Relaxed crystal structures

TaCuB4 (Amm2), relaxed in r2SCAN:
{"group": "Amm2", "cell": {"a": 7.3, "b": 3.004, "c": 5.228}, "sites": [["Ta", "2a", 0, 0, 0], ["Cu", "2b", 0.5, 0, 0.2934], ["B", "4c", 0.2233, 0, 0.3352], ["B", "4c", 0.2359, 0, 0.6694]]}
